Relaxed structures from a DFT study of C on As's site at the Ga core of the 30° Shockley partial in GaAs (F-43m)

They can include metastable forms and reference structures, such as a clean host or a free molecule. Learned potentials proposed many of the starting structures, and made any amorphous part.

The defect in the dipole's cell (As287CGa288, charge -1), relaxed in r2SCAN:
576
Lattice="21.4436 -19.6645 0.9696 20.3312 19.6645 -0.8532 0 0 16.0337" pbc="T T T"
As 12.494 9.412 -0.363
Ga 28.731 10.214 -0.285
As 17.199 6.135 -0.184
Ga 19.522 6.941 -0.151
Ga 26.472 6.925 -0.193
As 19.492 9.394 -0.164
As 26.432 9.38 -0.207
Ga 14.83 10.223 -0.235
Ga 21.81 10.205 -0.157
As 14.854 12.683 -0.208
As 21.924 2.85 -0.071
Ga 17.267 3.683 -0.118
Ga 24.235 3.664 -0.094
As 24.16 6.118 -0.149
As 21.807 12.66 -0.122
Ga 17.187 13.494 -0.134
Ga 24.118 13.474 -0.15
As 24.137 15.93 -0.075
Ga 22.03 0.397 0.044
Ga 31.271 3.577 0.041
As 17.247 15.948 -0.048
Ga 19.578 16.779 -0.02
As 12.97 -0.456 0.142
Ga 15.216 0.414 0.052
Ga 26.866 -2.852 0.236
Ga 12.988 -2.919 0.288
As 31.638 -3.572 0.384
Ga 10.732 -6.309 0.472
Ga 31.622 -6.052 0.491
As 10.758 -3.898 0.477
As 8.395 -7.014 0.596
Ga 6.1 -2.904 0.721
Ga 33.972 -2.743 0.858
As 6.138 -0.428 0.861
Ga 3.898 0.442 0.967
As 41.218 -0.422 1.099
Ga 38.925 0.413 1.158
As 4.212 2.885 1.205
As 34.107 -0.289 1.259
Ga 6.575 3.689 1.267
As 6.633 6.147 1.369
As 34.478 6.105 1.546
Ga 34.108 3.633 1.57
Ga 8.979 6.936 1.555
Ga 11.328 10.264 1.614
As 11.427 2.811 1.683
C 32.197 3.023 1.725
As 13.69 6.134 1.72
Ga 29.936 6.989 1.666
As 29.894 9.43 1.696
As 9.582 -0.622 1.765
Ga 13.745 3.677 1.797
As 27.641 6.122 1.792
Ga 16.02 6.949 1.805
As 16.002 9.406 1.783
As 22.966 9.386 1.843
Ga 18.329 10.215 1.838
Ga 25.278 10.196 1.805
As 25.266 12.649 1.836
As 30.136 -0.318 1.943
As 18.44 2.858 1.911
As 25.393 2.853 1.915
Ga 20.756 3.669 1.921
Ga 27.701 3.654 1.859
As 20.685 6.122 1.862
Ga 23.001 6.931 1.854
As 18.34 12.671 1.873
Ga 20.661 13.487 1.893
As 23.22 -0.422 2.047
Ga 25.523 0.401 2.008
As 20.708 15.944 1.977
Ga 23.024 16.773 1.959
As 16.28 -0.415 2.113
Ga 11.766 0.397 2.075
Ga 18.579 0.409 2.069
As 18.709 -16.789 2.212
Ga 21.021 -15.958 2.177
As 21.042 -3.691 2.189
Ga 16.41 -2.868 2.217
Ga 23.356 -2.873 2.19
As 21.098 -13.503 2.253
Ga 16.444 -12.721 2.318
Ga 23.418 -12.682 2.262
As 16.481 -10.255 2.338
As 23.449 -10.224 2.289
Ga 18.789 -9.426 2.293
Ga 25.775 -9.402 2.331
As 18.781 -6.967 2.275
As 25.778 -6.942 2.304
Ga 21.093 -6.146 2.257
As 14.118 -3.705 2.308
As 28.083 -3.64 2.279
Ga 30.409 -2.743 2.308
Ga 32.176 1.053 2.256
Ga 14.156 -6.161 2.354
Ga 28.106 -6.103 2.373
Ga 9.557 -3.012 2.409
As 30.448 -10.252 2.482
Ga 11.877 -9.445 2.47
As 11.863 -7 2.498
As 32.792 -6.925 2.53
Ga 7.238 -6.208 2.617
Ga 35.131 -6.125 2.746
As 7.252 -3.761 2.671
Ga 7.492 0.414 2.747
As 35.179 -3.665 2.827
Ga 37.537 -2.878 2.932
As 2.828 -0.425 2.977
Ga 0.541 0.42 3.036
As 37.766 -0.427 3.137
Ga 35.476 0.383 3.226
As 7.792 2.829 3.26
As 35.533 2.866 3.43
Ga 31.275 3.755 3.393
Ga 33.371 6.985 3.547
Ga 10.168 3.59 3.608
As 10.162 6.076 3.593
As 31.072 6.19 3.642
As 12.494 9.412 3.646
Ga 12.493 6.937 3.698
Ga 28.745 10.212 3.72
As 14.93 2.856 3.846
As 28.941 2.882 3.809
As 17.193 6.127 3.826
Ga 26.481 6.937 3.793
As 19.493 9.394 3.844
As 26.438 9.392 3.798
Ga 14.826 10.232 3.772
As 14.842 12.696 3.798
Ga 28.933 0.412 3.946
As 21.927 2.853 3.936
Ga 17.259 3.673 3.895
Ga 24.235 3.666 3.912
As 24.169 6.121 3.855
Ga 19.518 6.938 3.859
Ga 21.813 10.207 3.851
As 21.819 12.665 3.885
Ga 17.177 13.495 3.879
Ga 24.134 13.483 3.858
As 24.181 15.944 3.931
As 26.648 -0.412 4.047
Ga 22.067 0.402 4.042
As 17.228 15.949 3.968
Ga 19.555 16.778 3.993
As 19.77 -0.417 4.064
Ga 15.059 0.411 4.087
As 22.17 -16.783 4.173
Ga 17.507 -15.97 4.209
Ga 24.5 -15.952 4.185
As 17.579 -3.691 4.217
As 24.539 -3.687 4.215
Ga 19.881 -2.87 4.184
Ga 26.86 -2.853 4.245
As 12.733 -0.435 4.199
As 17.621 -13.512 4.301
As 24.578 -13.497 4.269
Ga 19.93 -12.69 4.263
Ga 26.91 -12.682 4.331
As 19.958 -10.232 4.292
As 26.948 -10.219 4.35
Ga 22.274 -9.412 4.289
As 15.328 -6.968 4.341
As 22.266 -6.956 4.269
Ga 17.629 -6.145 4.28
Ga 24.587 -6.139 4.292
Ga 12.941 -2.885 4.301
As 13.049 -10.243 4.441
Ga 15.345 -9.419 4.351
As 29.299 -6.924 4.404
As 31.664 -3.572 4.388
Ga 29.282 -9.398 4.457
Ga 10.673 -6.146 4.49
Ga 31.628 -6.052 4.493
As 10.638 -3.664 4.502
As 8.387 -7 4.607
Ga 6.17 -2.906 4.724
Ga 34.036 -2.83 4.848
As 6.414 -0.44 4.819
Ga 32.262 0.724 4.759
Ga 4.085 0.415 4.939
As 41.138 -0.421 5.126
As 34.346 -0.421 5.248
Ga 38.843 0.416 5.194
As 4.241 2.873 5.202
Ga 6.59 3.678 5.261
As 6.643 6.14 5.365
Ga 34.502 3.743 5.493
As 34.529 6.191 5.54
As 32.21 3.029 5.574
Ga 8.983 6.935 5.556
Ga 11.327 10.265 5.622
As 11.385 2.788 5.715
As 13.678 6.117 5.734
Ga 29.933 6.951 5.678
As 29.902 9.403 5.702
Ga 13.725 3.653 5.816
Ga 27.736 3.676 5.796
As 27.632 6.13 5.793
Ga 16.012 6.94 5.813
As 15.998 9.4 5.787
Ga 18.327 10.21 5.844
Ga 25.278 10.189 5.814
As 30.271 -0.322 5.913
As 18.445 2.858 5.917
As 25.419 2.858 5.908
Ga 20.76 3.669 5.929
As 20.689 6.122 5.869
Ga 23.005 6.93 5.858
As 22.966 9.384 5.852
As 25.261 12.641 5.851
As 18.342 12.666 5.876
Ga 20.663 13.486 5.896
Ga 18.597 0.408 6.041
Ga 25.503 0.406 6.038
As 20.715 15.943 5.973
Ga 23.031 16.779 5.952
As 16.304 -0.421 6.06
As 23.207 -0.418 6.071
As 18.673 -16.784 6.203
Ga 20.997 -15.959 6.18
As 21.045 -3.684 6.203
Ga 16.412 -2.874 6.21
Ga 23.359 -2.868 6.2
As 21.089 -13.503 6.26
Ga 16.49 -12.669 6.322
Ga 23.409 -12.678 6.271
As 16.502 -10.217 6.35
As 23.446 -10.221 6.297
Ga 18.808 -9.406 6.303
Ga 25.773 -9.402 6.341
As 18.789 -6.952 6.288
As 25.777 -6.943 6.311
Ga 14.161 -6.167 6.347
Ga 21.1 -6.138 6.268
As 14.12 -3.712 6.286
As 28.085 -3.647 6.281
Ga 30.41 -2.752 6.3
Ga 11.625 0.385 6.273
Ga 11.878 -9.453 6.442
As 11.865 -7.009 6.439
Ga 28.107 -6.109 6.38
As 30.449 -10.253 6.487
As 32.788 -6.925 6.54
Ga 7.233 -6.222 6.637
Ga 9.524 -3.011 6.627
As 7.226 -3.779 6.718
Ga 35.128 -6.137 6.773
As 35.171 -3.68 6.873
As 2.864 -0.417 6.914
Ga 7.348 0.433 6.949
Ga 37.52 -2.873 6.954
Ga 0.57 0.421 6.989
As 37.685 -0.414 7.195
As 9.515 -0.616 7.257
Ga 35.38 0.446 7.315
As 7.752 2.854 7.289
As 35.587 2.9 7.492
Ga 10.144 3.607 7.631
As 10.152 6.086 7.604
Ga 33.379 6.988 7.567
Ga 31.106 3.734 7.655
As 31.076 6.183 7.683
Ga 12.488 6.939 7.707
As 12.493 9.412 7.654
Ga 28.74 10.196 7.723
As 28.834 2.887 7.837
As 17.2 6.136 7.833
Ga 26.476 6.924 7.81
As 26.436 9.378 7.807
Ga 14.829 10.221 7.782
As 14.854 12.68 7.807
Ga 29.029 0.443 7.89
As 14.953 2.855 7.853
As 21.935 2.852 7.942
Ga 17.269 3.684 7.901
Ga 24.25 3.664 7.911
As 24.165 6.117 7.864
Ga 19.524 6.941 7.867
As 19.492 9.395 7.853
Ga 21.812 10.204 7.861
As 21.807 12.66 7.895
Ga 17.186 13.491 7.883
Ga 24.119 13.472 7.868
As 24.137 15.929 7.942
As 26.719 -0.404 8.026
As 17.248 15.946 7.967
Ga 19.578 16.778 7.996
As 19.731 -0.414 8.08
Ga 15.216 0.415 8.07
Ga 22.037 0.399 8.058
As 22.172 -16.783 8.166
Ga 17.562 -15.964 8.249
Ga 24.504 -15.956 8.179
As 17.564 -3.684 8.228
As 24.547 -3.681 8.222
Ga 19.87 -2.866 8.193
Ga 26.869 -2.851 8.247
As 12.97 -0.457 8.16
As 17.63 -13.504 8.312
As 24.579 -13.5 8.268
Ga 19.939 -12.685 8.277
Ga 26.914 -12.693 8.332
As 19.966 -10.227 8.302
Ga 22.28 -9.409 8.299
As 22.272 -6.953 8.278
Ga 17.619 -6.139 8.29
Ga 24.593 -6.135 8.299
Ga 12.988 -2.92 8.306
As 26.948 -10.229 8.355
Ga 15.337 -9.414 8.363
As 15.313 -6.96 8.354
As 29.294 -6.932 8.414
As 31.641 -3.577 8.4
As 13.03 -10.224 8.45
Ga 29.281 -9.405 8.464
Ga 10.733 -6.312 8.489
Ga 31.622 -6.056 8.505
As 10.758 -3.9 8.495
As 8.399 -7.028 8.611
Ga 6.101 -2.907 8.74
Ga 33.996 -2.799 8.875
As 6.137 -0.43 8.878
Ga 3.897 0.441 8.983
As 41.214 -0.423 9.113
Ga 38.92 0.411 9.17
As 4.205 2.885 9.221
As 34.152 -0.36 9.292
Ga 6.57 3.688 9.284
As 6.63 6.146 9.385
Ga 34.481 3.742 9.538
As 34.523 6.186 9.56
Ga 8.977 6.934 9.572
Ga 11.326 10.261 9.631
As 11.426 2.811 9.7
As 32.181 3.006 9.712
As 13.69 6.134 9.737
Ga 29.923 6.98 9.703
As 29.898 9.422 9.719
As 9.581 -0.624 9.783
Ga 13.744 3.677 9.814
As 27.633 6.127 9.812
Ga 16.02 6.95 9.822
As 16.001 9.406 9.801
Ga 25.283 10.191 9.823
As 18.448 2.859 9.928
As 25.401 2.853 9.93
Ga 20.769 3.669 9.939
Ga 27.704 3.67 9.871
As 20.69 6.122 9.879
Ga 23.008 6.928 9.872
As 22.97 9.383 9.86
Ga 18.329 10.215 9.855
As 25.268 12.645 9.853
As 18.339 12.671 9.89
Ga 20.66 13.487 9.91
As 30.049 -0.403 9.967
Ga 25.535 0.401 10.02
As 20.707 15.943 9.994
Ga 23.023 16.773 9.975
As 16.282 -0.414 10.13
As 23.229 -0.419 10.062
Ga 11.765 0.396 10.093
Ga 18.582 0.41 10.085
As 18.718 -16.79 10.229
Ga 21.028 -15.961 10.194
As 21.046 -3.685 10.205
Ga 16.411 -2.868 10.234
Ga 23.36 -2.869 10.205
As 21.098 -13.504 10.27
Ga 16.492 -12.675 10.334
Ga 23.417 -12.686 10.279
As 23.446 -10.228 10.306
Ga 18.807 -9.408 10.309
Ga 25.77 -9.412 10.348
As 18.789 -6.954 10.291
As 25.767 -6.956 10.321
Ga 21.1 -6.138 10.273
As 14.118 -3.705 10.325
As 28.055 -3.675 10.296
Ga 30.378 -2.813 10.331
As 16.5 -10.223 10.355
Ga 14.157 -6.161 10.371
Ga 28.093 -6.129 10.391
Ga 9.557 -3.014 10.426
Ga 32.171 0.667 10.414
As 30.446 -10.255 10.498
Ga 11.881 -9.45 10.489
As 11.864 -7.004 10.516
As 32.791 -6.929 10.547
Ga 7.243 -6.22 10.634
As 7.254 -3.769 10.687
Ga 35.134 -6.143 10.771
Ga 7.491 0.414 10.764
As 35.187 -3.689 10.856
Ga 37.542 -2.887 10.952
As 2.827 -0.425 10.992
Ga 0.54 0.42 11.051
As 37.785 -0.435 11.16
Ga 35.5 0.368 11.258
As 7.79 2.829 11.276
As 35.604 2.854 11.495
Ga 10.166 3.59 11.624
As 10.161 6.076 11.61
Ga 33.384 6.974 11.596
As 31.058 6.242 11.716
Ga 12.492 6.937 11.715
As 12.493 9.411 11.664
Ga 31.103 3.823 11.784
As 17.194 6.127 11.842
Ga 26.483 6.934 11.827
As 26.441 9.388 11.82
Ga 14.826 10.229 11.794
Ga 28.752 10.198 11.752
As 14.843 12.692 11.824
As 14.931 2.856 11.861
As 28.854 2.853 11.872
Ga 17.261 3.672 11.91
Ga 24.257 3.664 11.942
As 24.173 6.119 11.876
Ga 19.52 6.937 11.875
As 19.494 9.393 11.86
Ga 21.814 10.206 11.867
As 21.819 12.665 11.901
Ga 17.177 13.493 11.898
Ga 24.134 13.482 11.874
As 24.181 15.943 11.946
Ga 28.923 0.374 11.999
As 21.943 2.854 11.957
As 17.229 15.947 11.991
Ga 19.556 16.777 12.012
As 19.773 -0.416 12.079
As 26.633 -0.423 12.073
Ga 15.059 0.41 12.103
Ga 22.071 0.402 12.058
As 22.164 -16.782 12.198
Ga 24.496 -15.954 12.205
As 17.58 -3.69 12.235
As 24.532 -3.692 12.234
Ga 19.882 -2.869 12.201
As 12.734 -0.436 12.215
Ga 17.562 -15.97 12.256
As 17.63 -13.509 12.323
As 24.575 -13.499 12.287
Ga 19.937 -12.688 12.284
Ga 26.908 -12.684 12.349
As 19.96 -10.23 12.311
Ga 22.276 -9.413 12.307
As 22.264 -6.957 12.287
Ga 17.63 -6.144 12.298
Ga 24.584 -6.144 12.31
Ga 12.941 -2.887 12.318
Ga 26.851 -2.865 12.266
As 26.946 -10.222 12.367
Ga 15.346 -9.419 12.373
As 15.328 -6.968 12.36
As 29.297 -6.93 12.422
As 31.659 -3.579 12.411
As 13.05 -10.251 12.462
Ga 29.281 -9.402 12.475
Ga 10.674 -6.149 12.508
Ga 31.628 -6.058 12.513
As 10.638 -3.667 12.518
As 8.39 -7.011 12.628
Ga 6.17 -2.907 12.738
As 6.413 -0.441 12.834
Ga 34.04 -2.835 12.868
Ga 32.266 0.678 12.902
Ga 4.085 0.415 12.955
As 41.147 -0.422 13.144
Ga 38.857 0.418 13.218
As 4.241 2.873 13.22
As 34.383 -0.43 13.291
Ga 6.59 3.679 13.278
As 6.643 6.141 13.382
Ga 34.491 3.719 13.537
As 34.523 6.172 13.582
Ga 8.983 6.935 13.574
Ga 11.327 10.266 13.64
As 11.385 2.788 13.73
As 13.678 6.117 13.75
As 29.902 9.4 13.749
As 32.211 2.965 13.784
Ga 13.725 3.653 13.831
As 27.632 6.126 13.829
Ga 16.012 6.939 13.83
Ga 29.936 6.945 13.775
As 15.998 9.398 13.806
Ga 25.277 10.189 13.834
As 18.446 2.857 13.932
Ga 20.761 3.668 13.945
Ga 27.744 3.672 13.894
As 20.689 6.121 13.886
Ga 23.004 6.93 13.878
As 22.965 9.383 13.868
Ga 18.328 10.209 13.861
As 25.26 12.642 13.867
As 18.343 12.666 13.894
Ga 20.664 13.486 13.913
As 30.243 -0.346 13.971
As 25.425 2.856 13.957
As 20.715 15.943 13.99
Ga 23.031 16.779 13.968
As 16.305 -0.421 14.077
As 23.199 -0.421 14.091
Ga 18.598 0.407 14.057
Ga 25.492 0.402 14.066
Ga 20.998 -15.959 14.216
As 21.042 -3.687 14.221
Ga 16.411 -2.875 14.227
Ga 23.355 -2.872 14.22
As 18.676 -16.785 14.264
As 21.088 -13.503 14.283
Ga 16.484 -12.68 14.344
Ga 23.409 -12.68 14.29
As 23.444 -10.223 14.316
Ga 18.804 -9.411 14.322
As 18.786 -6.956 14.306
As 25.773 -6.948 14.33
Ga 21.097 -6.141 14.286
As 14.12 -3.713 14.303
As 28.074 -3.657 14.301
Ga 30.398 -2.773 14.327
Ga 11.625 0.385 14.289
As 16.498 -10.226 14.369
Ga 25.771 -9.406 14.359
Ga 14.16 -6.169 14.366
Ga 28.102 -6.116 14.397
As 30.449 -10.253 14.506
Ga 11.877 -9.457 14.467
As 11.865 -7.012 14.457
As 32.788 -6.924 14.561
Ga 9.524 -3.01 14.643
Ga 7.232 -6.219 14.651
As 7.226 -3.777 14.732
Ga 35.126 -6.128 14.796
As 35.164 -3.668 14.904
As 2.866 -0.417 14.931
Ga 37.517 -2.869 14.974
Ga 0.574 0.421 15.009
Ga 7.348 0.434 14.965
As 37.703 -0.413 15.214
As 9.515 -0.615 15.272
As 7.754 2.855 15.305
Ga 35.41 0.459 15.357
As 35.508 2.908 15.582
Ga 10.146 3.607 15.647
As 10.153 6.087 15.621
Ga 33.352 6.976 15.613
As 31.091 6.078 15.739
Ga 12.489 6.939 15.724
Ga 29 0.439 15.949
As 14.951 2.854 15.868
As 28.905 2.882 15.909
As 19.726 -0.417 16.098
As 26.7 -0.411 16.05
As 22.18 -16.783 16.192
Ga 24.509 -15.955 16.2
As 17.561 -3.689 16.246
As 24.545 -3.684 16.242
Ga 19.866 -2.869 16.211
Ga 17.499 -15.969 16.297
As 17.619 -13.512 16.336
As 24.581 -13.499 16.286
Ga 19.929 -12.691 16.297
As 19.96 -10.233 16.321
Ga 22.276 -9.412 16.318
As 22.269 -6.956 16.296
Ga 17.616 -6.144 16.309
Ga 24.59 -6.137 16.318
Ga 26.916 -12.692 16.351
As 26.949 -10.227 16.374
Ga 15.33 -9.423 16.383
As 15.311 -6.967 16.372
As 29.295 -6.928 16.431
As 13.025 -10.234 16.47
Ga 29.281 -9.402 16.483
